Relaxed structures from a DFT study of a Si vacancy near the interface of SiO2 on the polar faces of 4H-SiC

They can include metastable forms and reference structures, such as a clean host or a free molecule. Learned potentials proposed many of the starting structures, and made any amorphous part.

A periodic cell (C91H8O63Si119, charge -3, net moment 1 μB), relaxed in r2SCAN:
281
Lattice="11.0972 0 0 -0.4268 11.089 0 -0.8096 0.6209 25.9901" pbc="T T T"
C 4.048 4.617 0.5
C 4.921 1.61 0.622
C 3.156 7.613 0.638
C 7.937 1.032 0.725
C 1.863 2.366 0.745
C 0.951 5.286 0.719
C 6.138 6.85 0.703
C 8.252 9.019 0.69
C 2.297 10.545 0.746
C 10.829 0.099 0.754
C 9.988 3.039 0.773
C 7.009 3.876 0.777
C 9.161 6.054 0.805
C 0.16 8.275 0.794
C 5.284 9.799 0.769
Si 3.609 2.876 1.219
Si 2.734 5.837 1.168
Si 6.572 2.159 1.347
Si 5.717 5.116 1.301
Si 7.832 7.311 1.349
Si 4.858 8.072 1.339
Si 1.872 8.804 1.342
Si 7.009 10.309 1.265
Si 1.436 0.646 1.373
Si 0.581 3.564 1.377
Si 8.713 4.304 1.388
Si -0.249 6.57 1.43
Si 9.958 9.487 1.372
Si 4.013 11.027 1.352
Si 9.608 1.352 1.486
C 3.59 2.879 3.146
C 2.718 5.826 3.116
C 1.436 0.652 3.248
C 6.561 2.135 3.228
C 0.586 3.591 3.25
C 5.696 5.096 3.191
C 7.845 7.305 3.226
C 4.847 8.058 3.214
C 1.87 8.79 3.225
C 9.966 9.505 3.248
C 7.001 10.297 3.181
C 4.003 11.02 3.229
C 9.568 1.371 3.317
C 8.704 4.341 3.254
C -0.255 6.556 3.279
Si 5.274 3.369 3.844
Si 2.308 4.107 3.818
Si 4.413 6.325 3.828
Si 6.559 8.556 3.842
Si 6.136 0.412 3.863
Si 3.15 1.162 3.856
Si 0.176 1.878 3.918
Si 8.264 2.616 3.891
Si 10.412 4.828 3.893
Si 7.405 5.579 3.859
Si 1.461 7.055 3.854
Si 9.548 7.789 3.892
Si 3.571 9.292 3.868
Si 0.582 10.011 3.883
Si 8.691 10.734 3.898
C 6.127 0.398 5.746
C 5.269 3.363 5.733
C 2.302 4.107 5.72
C 7.4 5.579 5.74
C 4.408 6.326 5.72
C 1.447 7.056 5.741
C 6.546 8.548 5.73
C 3.139 1.157 5.75
C 0.158 1.88 5.782
C 8.256 2.613 5.761
C 10.402 4.833 5.761
C 9.54 7.791 5.764
C 3.559 9.289 5.751
C 0.572 10.015 5.768
C 8.68 10.735 5.769
Si 1.434 0.653 6.415
Si 9.536 1.374 6.393
Si 6.542 2.119 6.384
Si 3.568 2.877 6.396
Si 0.599 3.611 6.387
Si 8.687 4.343 6.382
Si 5.683 5.094 6.369
Si 2.715 5.825 6.392
Si -0.264 6.562 6.386
Si 7.82 7.311 6.377
Si 4.836 8.052 6.38
Si 1.856 8.784 6.399
Si 9.96 9.514 6.417
Si 6.972 10.259 6.41
Si 3.99 11.011 6.399
C 9.529 1.365 8.247
C 6.53 2.11 8.247
C 0.599 3.61 8.247
C 8.686 4.337 8.242
C 5.672 5.095 8.235
C -0.275 6.567 8.248
C 7.805 7.316 8.238
C 1.423 0.654 8.293
C 3.562 2.874 8.282
C 2.697 5.823 8.273
C 4.825 8.052 8.255
C 1.84 8.785 8.271
C 9.948 9.514 8.291
C 6.964 10.261 8.286
C 3.978 11.009 8.276
Si 6.942 3.841 8.843
Si 7.824 0.902 8.935
Si 1.86 2.386 8.944
Si 9.999 3.075 8.856
Si 3.977 4.6 8.943
Si 0.985 5.33 8.934
Si 9.1 6.098 8.855
Si 6.102 6.819 8.897
Si 3.117 7.552 8.921
Si 0.133 8.283 8.932
Si 5.253 9.775 8.936
Si 2.276 10.507 8.932
Si 10.376 11.24 8.936
Si 4.832 1.639 8.952
Si 8.231 9.022 8.951
C 10.022 3.044 10.693
C 6.936 3.836 10.675
C 9.076 6.096 10.694
C 7.823 0.903 10.811
C 1.861 2.392 10.838
C 3.979 4.609 10.836
C 0.965 5.329 10.814
C 6.079 6.822 10.765
C 3.097 7.56 10.786
C 0.112 8.275 10.811
C 8.213 9.005 10.841
C 5.239 9.778 10.807
C 2.263 10.511 10.805
C -0.73 11.233 10.819
C 4.828 1.644 10.857
Si 8.697 4.306 11.091
Si 1.411 0.654 11.435
Si 5.722 5.092 11.403
Si 4.798 8.053 11.448
Si 1.82 8.782 11.443
Si 9.526 1.385 11.483
Si 6.56 2.152 11.463
Si 3.559 2.901 11.522
Si 0.558 3.607 11.484
Si 2.687 5.853 11.515
Si -0.351 6.542 11.452
Si 7.765 7.256 11.464
Si 9.923 9.503 11.462
Si 6.936 10.255 11.532
Si 3.968 10.99 11.491
C 8.811 4.187 12.796
C 5.897 5.091 13.242
C 1.415 0.655 13.285
C 2.555 5.864 13.311
C 4.717 8.057 13.284
C 1.779 8.798 13.306
C 9.894 9.503 13.33
C 6.94 10.375 13.322
C 6.557 2.21 13.368
C 0.556 3.586 13.442
C -0.459 6.543 13.354
C 7.704 7.073 13.362
C 3.956 10.988 13.389
C 9.554 1.38 13.456
C 3.559 2.937 13.463
Si 7.724 5.241 13.74
Si 6.128 0.429 13.95
Si 8.339 2.779 13.873
Si 10.195 4.733 13.861
Si 1.306 7.056 13.898
Si 9.331 7.786 13.946
Si 0.518 10.014 13.915
Si 3.123 1.152 13.959
Si 0.174 1.848 14.012
Si 5.321 3.492 13.957
Si 2.245 4.246 14.031
Si 5.829 6.834 13.974
Si 3.494 9.206 14.008
Si 8.582 10.713 13.977
C 8.727 4.288 15.126
H 1.121 7.163 15.347
O 6.022 0.617 15.569
O 2.926 1.027 15.592
O 5.553 3.747 15.574
O 5.635 6.43 15.57
O 9.175 7.936 15.561
O 3.323 9.062 15.638
O 0.616 10.202 15.563
O 8.628 10.526 15.627
O 0.397 1.641 15.68
O 2.088 4.454 15.688
Si 1.513 0.531 16.228
H 8.676 4.353 16.209
Si 8.407 9.106 16.417
Si 5.498 5.095 16.477
O 6.873 8.786 16.728
Si 2.563 5.243 17.02
O 2.499 6.848 16.968
Si 6.265 0.98 17.102
H 10.405 1.67 17.051
Si 3.182 8.32 17.08
O 7.505 2.026 17.284
O 4.113 4.921 17.3
O 4.949 1.758 17.689
O 6.535 5.191 17.718
O 4.648 8.222 17.699
O 1.258 11.509 17.832
O 10.044 1.513 17.94
O 9.199 9.062 17.852
O 6.139 10.754 17.944
O 2.154 9.111 18.067
Si 5.952 9.108 18.215
O 1.74 4.687 18.315
Si 8.681 2.228 18.367
O 8.933 3.825 18.578
O 9.132 6.525 18.739
Si 1.613 10.352 18.94
Si 8.631 8.062 18.995
O 7.038 8.205 19.127
Si 4.66 2.314 19.172
O 3.081 2.641 19.343
Si 6.024 5.118 19.28
Si 8.835 5.141 19.514
O 5.474 3.632 19.58
Si 2.008 3.792 19.635
H 5.045 6.13 19.663
O 5.091 9.549 19.705
O 8.224 1.534 19.77
O 0.254 10.094 19.786
O 0.622 3.11 20.143
O 2.722 10.7 20.081
O 5.151 1.184 20.205
O 7.367 5.258 20.186
O 9.3 8.525 20.396
Si 4.33 10.708 20.443
O 9.895 4.936 20.723
O 2.518 4.732 20.896
Si -0.864 9.734 20.879
Si 8.749 1.204 21.248
Si -0.419 3.639 21.274
O 9.309 11.002 21.304
O 9.656 2.481 21.71
O 1.074 6.734 21.791
O 4.724 10.607 22.049
O 7.452 1.004 22.232
Si 1.703 5.286 22.178
O -0.134 9.114 22.208
O 0.503 4.216 22.508
Si 0.208 7.663 22.792
Si 5.682 11.517 22.974
O 9.966 6.82 23.213
O 2.569 5.536 23.526
O 5.183 1.512 23.743
O 8.817 4.459 24.088
O 1.134 7.866 24.118
O 4.133 3.682 24.223
O 9.726 2.021 24.317
O 5.099 5.977 24.327
O 3.926 8.168 24.281
O 6.661 8.246 24.285
O 2.366 10.095 24.33
O 8.716 10.35 24.338
O 6.18 10.674 24.267
O -0.013 11.258 24.328
O 2.617 1.57 24.357
Si 9.577 5.877 24.458
Si 3.699 5.159 24.614
Si 4.089 2.169 24.709
Si 5.313 7.506 24.828
Si 2.434 8.545 24.785
Si 7.301 9.675 24.824
Si 1.488 11.309 24.894
Si 9.615 11.619 24.882
Si 8.765 3.12 25.035
O 7.397 2.157 25.315
O -0.117 5.638 25.282
O 8.529 6.753 25.346
H 0.967 2.997 25.64
H 6.229 4.485 25.674
H -0.67 8.849 25.69
H 4.447 10.429 25.666

A periodic cell (C91H8O63Si119, charge +2), relaxed in HSE06:
281
Lattice="11.0972 0 0 -0.4268 11.089 0 -0.8096 0.6209 25.9901" pbc="T T T"
C 4.052 4.636 0.522
C 3.148 7.626 0.622
C 4.926 1.636 0.666
C 0.958 5.303 0.738
C 6.142 6.869 0.717
C 8.265 9.034 0.727
C 10.841 0.118 0.787
C 7.952 1.05 0.754
C 1.878 2.386 0.781
C 10.002 3.055 0.812
C 7.022 3.896 0.8
C 9.173 6.071 0.821
C 0.171 8.295 0.822
C 5.292 9.822 0.8
C 2.307 10.566 0.776
Si 3.62 2.902 1.246
Si 2.74 5.855 1.175
Si 5.726 5.136 1.306
Si 4.858 8.09 1.333
Si 1.884 8.824 1.349
Si 7.022 10.331 1.282
Si 1.45 0.667 1.395
Si 6.586 2.181 1.367
Si 0.596 3.583 1.399
Si 8.727 4.324 1.405
Si -0.236 6.59 1.448
Si 7.842 7.325 1.361
Si 9.972 9.505 1.393
Si 4.023 11.049 1.375
Si 9.623 1.369 1.515
C 2.742 5.852 3.135
C 3.612 2.908 3.179
C 5.719 5.121 3.212
C 7.866 7.327 3.249
C 4.865 8.08 3.226
C 1.896 8.814 3.244
C 7.024 10.321 3.207
C 1.459 0.677 3.279
C 6.585 2.161 3.256
C 0.611 3.618 3.281
C 8.727 4.366 3.282
C -0.23 6.58 3.306
C 9.991 9.53 3.278
C 4.025 11.046 3.258
C 9.593 1.396 3.353
Si 5.301 3.397 3.85
Si 2.333 4.137 3.825
Si 4.438 6.35 3.825
Si 6.581 8.58 3.835
Si 6.162 0.438 3.867
Si 3.176 1.191 3.861
Si 0.202 1.906 3.929
Si 8.289 2.642 3.897
Si 10.437 4.853 3.898
Si 7.428 5.603 3.86
Si 1.49 7.082 3.853
Si 9.573 7.813 3.893
Si 3.597 9.316 3.867
Si 0.611 10.035 3.886
Si 8.717 10.758 3.905
C 2.337 4.142 5.746
C 4.446 6.356 5.739
C 6.583 8.577 5.746
C 6.163 0.43 5.767
C 3.175 1.19 5.77
C 0.192 1.913 5.811
C 8.289 2.644 5.784
C 5.306 3.395 5.76
C 10.436 4.863 5.784
C 7.435 5.607 5.761
C 1.489 7.087 5.757
C 9.579 7.819 5.784
C 3.6 9.318 5.77
C 0.615 10.043 5.789
C 8.717 10.766 5.792
Si 1.474 0.685 6.402
Si 9.57 1.408 6.385
Si 6.579 2.151 6.377
Si 3.605 2.91 6.386
Si 0.635 3.645 6.382
Si 8.722 4.372 6.371
Si 5.722 5.126 6.36
Si 2.756 5.86 6.384
Si -0.218 6.591 6.367
Si 7.858 7.34 6.357
Si 4.877 8.08 6.364
Si 1.902 8.812 6.388
Si 10.004 9.544 6.398
Si 7.009 10.29 6.39
Si 4.026 11.044 6.382
C 1.47 0.693 8.301
C 9.567 1.406 8.269
C 6.576 2.144 8.274
C 3.607 2.912 8.296
C 0.642 3.652 8.273
C 8.729 4.37 8.263
C 5.722 5.134 8.259
C 2.756 5.866 8.298
C -0.21 6.6 8.256
C 7.862 7.346 8.251
C 4.883 8.083 8.273
C 1.903 8.817 8.291
C 10.005 9.551 8.299
C 7.009 10.295 8.297
C 4.022 11.047 8.286
Si 10.041 3.118 8.845
Si 6.987 3.877 8.833
Si 9.171 6.123 8.808
Si 7.866 0.933 8.915
Si 4.873 1.678 8.931
Si 1.905 2.425 8.923
Si 4.028 4.634 8.92
Si 1.053 5.369 8.92
Si 6.161 6.854 8.877
Si 3.187 7.59 8.918
Si 0.197 8.318 8.898
Si 8.29 9.061 8.892
Si 5.293 9.812 8.893
Si 2.321 10.547 8.907
Si -0.671 11.287 8.902
C 10.056 3.101 10.715
C 6.981 3.874 10.696
C 9.18 6.123 10.669
C 1.904 2.44 10.839
C 4.038 4.649 10.841
C 6.174 6.869 10.812
C 3.204 7.607 10.845
C 0.192 8.316 10.801
C 8.281 9.051 10.829
C 5.28 9.831 10.794
C 2.31 10.557 10.803
C -0.682 11.294 10.804
C 7.863 0.928 10.855
C 4.869 1.688 10.87
C 1.057 5.375 10.855
Si 8.739 4.353 11.076
Si 7.907 7.29 11.29
Si 1.457 0.708 11.399
Si 6.59 2.189 11.442
Si 5.769 5.125 11.379
Si -0.252 6.592 11.41
Si 4.911 8.134 11.44
Si 1.895 8.836 11.414
Si 10.014 9.563 11.375
Si 6.966 10.281 11.412
Si 9.576 1.437 11.451
Si 3.595 2.941 11.498
Si 0.604 3.645 11.464
Si 2.776 5.889 11.479
Si 3.994 11.045 11.457
C 8.766 4.323 12.807
O 8.083 7.076 13.086
C 9.965 9.565 13.247
C 1.441 0.713 13.26
C 5.852 5.175 13.271
C 1.867 8.841 13.295
C 6.875 10.193 13.338
C 6.607 2.218 13.385
C 0.567 3.657 13.428
C 2.827 5.95 13.399
C -0.308 6.572 13.353
C 5.052 8.244 13.414
C 3.972 11.048 13.386
C 9.542 1.446 13.46
C 3.581 2.984 13.467
Si 7.662 5.379 13.751
Si 8.345 2.887 13.88
Si 10.209 4.807 13.857
Si 1.425 7.129 13.93
Si 9.527 7.841 13.856
C 6.279 8.954 13.934
Si 0.594 10.086 13.883
Si 8.658 10.762 13.922
Si 6.082 0.504 13.969
Si 3.124 1.21 13.953
Si 0.206 1.896 14.015
Si 5.342 3.478 13.975
Si 4.631 6.424 13.976
Si 2.261 4.257 14.068
Si 3.519 9.316 14.05
O 6.774 8.495 15.048
C 8.719 4.482 15.137
H 1.236 7.232 15.375
O 0.631 10.241 15.525
O 8.613 10.357 15.52
O 6.046 0.428 15.568
O 2.938 1.051 15.573
O 5.539 3.699 15.59
O 4.872 6.245 15.582
O 3.348 8.954 15.644
O 0.416 1.678 15.664
O 1.985 4.521 15.674
Si 8.386 8.757 15.7
Si 1.524 0.569 16.227
H 8.669 4.545 16.221
Si 5.218 4.973 16.546
Si 6.25 0.679 17.148
Si 2.408 5.155 17.121
O 2.44 6.771 17.071
Si 3.079 8.262 17.123
H 10.434 1.749 17.187
O 8.611 8.311 17.18
O 7.473 1.71 17.298
O 3.9 4.619 17.389
O 6.308 5.315 17.672
O 1.699 0.442 17.809
O 4.912 1.334 17.781
O 4.527 8.192 17.812
O 6.16 10.299 17.755
O 10.004 1.41 17.978
O 2.064 9.123 18.025
Si 8.603 2.058 18.408
O 1.542 4.587 18.351
O 8.731 3.672 18.517
Si 5.634 9.031 18.627
O 8.998 6.306 18.706
Si 8.404 7.801 18.716
Si 1.539 10.363 18.934
O 6.82 7.991 18.963
Si 4.593 2.17 19.146
O 3.042 2.593 19.241
O 5.54 3.437 19.306
Si 5.915 4.998 19.265
Si 8.724 4.938 19.528
Si 1.931 3.678 19.663
O 0.147 10.146 19.679
O 8.124 1.376 19.787
H 4.856 5.87 19.763
O 9.177 8.661 19.799
O 5.007 9.595 19.978
O 2.623 10.637 20.112
O 0.585 2.942 20.169
O 7.25 5.146 20.159
O 5.009 1.179 20.337
O 9.804 4.718 20.686
Si 10.091 9.647 20.683
Si 4.145 10.758 20.681
O 2.478 4.601 20.897
Si 8.66 1.065 21.28
Si -0.457 3.473 21.305
O 9.152 10.822 21.26
O 9.619 2.303 21.706
O 1.038 6.599 21.753
O -0.326 8.866 21.917
O 7.356 0.907 22.236
Si 1.671 5.173 22.195
O 4.557 10.634 22.233
O 0.464 4.101 22.497
Si 0.176 7.57 22.718
Si 5.628 11.512 23.097
O 9.959 6.745 23.213
O 2.528 5.471 23.531
O 5.2 1.552 23.835
O 1.134 7.946 23.975
O 8.813 4.455 24.137
O 9.736 2.031 24.345
O 4.144 3.701 24.256
O 5.07 6.001 24.332
O 3.919 8.187 24.281
O 6.665 8.255 24.308
O 6.161 10.663 24.347
O 2.615 1.597 24.393
O 2.37 10.128 24.351
O 8.706 10.374 24.368
O -0.011 11.256 24.354
Si 9.575 5.867 24.501
Si 3.684 5.169 24.628
Si 4.075 2.203 24.767
Si 5.303 7.524 24.836
Si 2.416 8.566 24.75
Si 7.312 9.672 24.864
Si 1.489 11.333 24.921
Si 9.622 11.632 24.913
Si 8.778 3.119 25.078
O -0.109 5.677 25.317
O 7.425 2.149 25.37
O 8.544 6.765 25.38
H 0.987 3.016 25.676
H 6.244 4.504 25.696
H -0.662 8.871 25.717
H 4.45 10.457 25.697

A periodic cell (C91H8O63Si119, charge +1, net moment 1 μB), relaxed in HSE06:
281
Lattice="11.0972 0 0 -0.4268 11.089 0 -0.8096 0.6209 25.9901" pbc="T T T"
C 4.047 4.631 0.522
C 3.136 7.613 0.602
C 4.925 1.637 0.67
C 0.959 5.295 0.738
C 6.139 6.859 0.705
C 8.264 9.025 0.714
C 10.846 0.106 0.783
C 7.96 1.038 0.753
C 1.883 2.376 0.784
C 10.011 3.043 0.812
C 7.027 3.885 0.792
C 9.175 6.062 0.818
C 0.172 8.283 0.82
C 5.296 9.814 0.794
C 2.311 10.557 0.778
Si 2.74 5.847 1.18
Si 3.622 2.897 1.254
Si 5.728 5.125 1.299
Si 4.855 8.08 1.322
Si 1.885 8.812 1.348
Si 7.027 10.319 1.285
Si 1.455 0.655 1.398
Si 6.593 2.171 1.364
Si 0.603 3.573 1.402
Si 8.733 4.312 1.403
Si -0.234 6.579 1.45
Si 7.842 7.315 1.353
Si 9.973 9.493 1.388
Si 4.028 11.041 1.375
Si 9.631 1.357 1.517
C 2.753 5.839 3.136
C 3.624 2.894 3.182
C 5.731 5.105 3.206
C 7.876 7.312 3.242
C 4.873 8.065 3.217
C 1.908 8.798 3.241
C 7.036 10.305 3.206
C 1.472 0.661 3.28
C 6.598 2.145 3.253
C 0.624 3.603 3.282
C 8.739 4.349 3.278
C -0.219 6.565 3.305
C 10.002 9.514 3.273
C 4.038 11.031 3.257
C 9.607 1.379 3.352
Si 2.347 4.122 3.832
Si 4.452 6.335 3.827
Si 6.592 8.564 3.836
Si 6.176 0.422 3.871
Si 3.189 1.174 3.868
Si 0.216 1.889 3.934
Si 8.304 2.624 3.899
Si 5.316 3.381 3.853
Si 10.45 4.837 3.901
Si 7.441 5.587 3.859
Si 1.503 7.066 3.857
Si 9.584 7.797 3.894
Si 3.61 9.301 3.87
Si 0.623 10.018 3.889
Si 8.73 10.741 3.909
C 2.359 4.122 5.749
C 4.469 6.337 5.737
C 6.602 8.556 5.744
C 6.184 0.408 5.768
C 3.197 1.168 5.774
C 0.214 1.89 5.812
C 8.31 2.62 5.782
C 5.328 3.374 5.759
C 10.458 4.841 5.783
C 7.457 5.586 5.757
C 1.512 7.067 5.756
C 9.599 7.798 5.781
C 3.622 9.297 5.77
C 0.636 10.02 5.79
C 8.738 10.743 5.793
Si 1.496 0.661 6.412
Si 9.592 1.384 6.393
Si 6.601 2.128 6.386
Si 3.629 2.888 6.395
Si 0.658 3.622 6.387
Si 8.743 4.348 6.372
Si 5.745 5.105 6.366
Si 2.782 5.84 6.391
Si -0.194 6.571 6.37
Si 7.879 7.318 6.362
Si 4.899 8.059 6.373
Si 1.926 8.79 6.397
Si 10.025 9.521 6.405
Si 7.03 10.268 6.401
Si 4.05 11.021 6.395
C 7.891 7.319 8.249
C 1.499 0.664 8.307
C 9.596 1.376 8.272
C 6.605 2.116 8.277
C 3.638 2.884 8.3
C 0.673 3.623 8.271
C 8.757 4.338 8.256
C 5.753 5.107 8.259
C 2.791 5.843 8.299
C -0.176 6.574 8.25
C 4.914 8.059 8.276
C 1.936 8.79 8.297
C 10.034 9.524 8.3
C 7.037 10.269 8.303
C 4.055 11.019 8.296
Si 10.073 3.087 8.849
Si 7.016 3.848 8.841
Si 9.205 6.091 8.8
Si 7.895 0.905 8.933
Si 4.905 1.649 8.948
Si 1.938 2.395 8.933
Si 4.061 4.606 8.93
Si 1.09 5.34 8.918
Si 6.189 6.828 8.888
Si 3.225 7.567 8.939
Si 0.229 8.293 8.906
Si 8.32 9.035 8.906
Si 5.326 9.781 8.921
Si 2.355 10.52 8.924
Si -0.642 11.256 8.917
C 9.225 6.081 10.646
C 10.098 3.063 10.712
C 7.016 3.84 10.7
C 1.944 2.404 10.843
C 4.08 4.616 10.846
C 1.108 5.337 10.838
C 6.211 6.835 10.809
C 0.232 8.286 10.806
C 8.318 9.016 10.831
C 5.323 9.794 10.818
C 2.352 10.526 10.814
C -0.646 11.256 10.816
C 7.898 0.9 10.863
C 4.906 1.656 10.883
C 3.255 7.582 10.864
Si 8.778 4.316 11.072
Si 7.945 7.248 11.271
Si 1.495 0.671 11.415
Si 5.811 5.096 11.393
Si -0.201 6.546 11.386
Si 1.939 8.806 11.437
Si 10.044 9.527 11.4
Si 9.61 1.401 11.468
Si 6.627 2.158 11.471
Si 3.634 2.91 11.514
Si 0.646 3.613 11.461
Si 2.823 5.861 11.485
Si 4.973 8.101 11.516
Si 7.008 10.251 11.462
Si 4.04 11.009 11.488
C 8.808 4.273 12.797
O 8.149 7.004 13.006
C 1.478 0.674 13.271
C 5.899 5.147 13.285
C -0.244 6.515 13.303
C 1.915 8.814 13.314
C 9.992 9.507 13.286
C 6.638 2.199 13.417
C 0.614 3.623 13.417
C 2.878 5.921 13.398
C 6.92 10.217 13.356
C 4.019 11.018 13.409
C 9.588 1.406 13.467
C 3.62 2.957 13.482
C 5.13 8.217 13.511
Si 7.718 5.342 13.744
Si 10.253 4.765 13.839
Si 9.588 7.75 13.758
Si 8.388 2.847 13.886
Si 1.471 7.095 13.915
Si 0.626 10.041 13.906
Si 8.663 10.719 13.942
Si 6.144 0.459 14.005
Si 3.167 1.173 13.965
Si 0.24 1.866 14.005
Si 5.385 3.461 13.998
Si 4.691 6.421 13.981
Si 2.299 4.237 14.067
C 6.425 8.946 14.093
Si 3.598 9.27 14.077
C 8.771 4.434 15.121
O 8.928 7.701 15.22
H 1.252 7.178 15.355
O 0.644 10.234 15.544
O 8.446 10.28 15.513
O 6.036 0.406 15.62
O 2.953 1.043 15.584
O 5.554 3.707 15.617
O 4.92 6.254 15.597
Si 7.749 8.793 15.622
O 0.428 1.676 15.66
O 1.99 4.54 15.667
O 3.331 8.992 15.683
Si 1.532 0.57 16.221
H 8.728 4.519 16.203
Si 5.219 4.981 16.566
Si 2.396 5.196 17.109
O 2.426 6.813 17.089
Si 6.179 0.744 17.189
H 10.411 1.825 17.169
Si 3.077 8.303 17.15
O 7.647 8.412 17.171
O 7.429 1.756 17.303
O 3.88 4.641 17.391
O 4.855 1.505 17.735
O 6.263 5.341 17.731
O 1.678 0.481 17.809
O 4.537 8.197 17.818
O 9.974 1.548 17.98
O 5.969 10.434 17.983
O 2.115 9.184 18.105
O 1.514 4.644 18.34
Si 8.556 2.173 18.384
O 8.654 3.796 18.472
O 8.794 6.472 18.656
Si 8.085 7.932 18.671
Si 5.486 9.087 18.769
Si 1.497 10.425 18.954
Si 4.532 2.241 19.145
O 2.977 2.638 19.263
Si 5.844 5.061 19.32
O 5.455 3.509 19.409
O 6.627 8.095 19.359
Si 8.637 5.073 19.474
O 9.055 8.879 19.518
O 0.087 10.179 19.642
Si 1.88 3.742 19.656
O 8.083 1.513 19.777
H 4.788 5.944 19.8
O 4.676 9.559 20.056
O 0.521 3.029 20.157
O 7.195 5.207 20.195
O 2.459 10.808 20.208
O 4.972 1.196 20.281
O 9.763 4.843 20.6
Si 9.966 9.701 20.562
Si 4 10.842 20.726
O 2.434 4.657 20.898
O 9.098 10.907 21.206
Si 8.621 1.162 21.254
Si -0.532 3.593 21.263
O 9.557 2.418 21.696
O 1.016 6.678 21.724
O -0.528 8.827 21.79
O 7.327 0.975 22.224
Si 1.626 5.248 22.182
O 4.477 10.763 22.265
O 0.385 4.212 22.468
Si 0.097 7.627 22.657
Si 5.615 11.572 23.1
O 9.936 6.751 23.207
O 2.482 5.532 23.53
O 5.24 1.616 23.894
O 1.065 8.05 23.907
O 8.826 4.447 24.141
O 4.048 3.708 24.232
O 9.762 2.024 24.337
O 5.05 5.986 24.326
O 3.886 8.155 24.262
O 6.642 8.254 24.299
O 6.157 10.664 24.307
O 2.615 1.584 24.392
O 2.399 10.134 24.362
O 8.7 10.371 24.359
O -0.006 11.226 24.356
Si 9.579 5.867 24.497
Si 3.642 5.186 24.618
Si 2.384 8.563 24.719
Si 4.058 2.221 24.778
Si 5.283 7.514 24.823
Si 7.298 9.675 24.847
Si 1.494 11.322 24.926
Si 9.627 11.619 24.907
Si 8.802 3.107 25.077
O -0.101 5.692 25.312
O 7.46 2.123 25.371
O 8.541 6.756 25.377
H 0.996 3.004 25.679
H 6.25 4.493 25.688
H -0.657 8.856 25.715
H 4.456 10.454 25.692
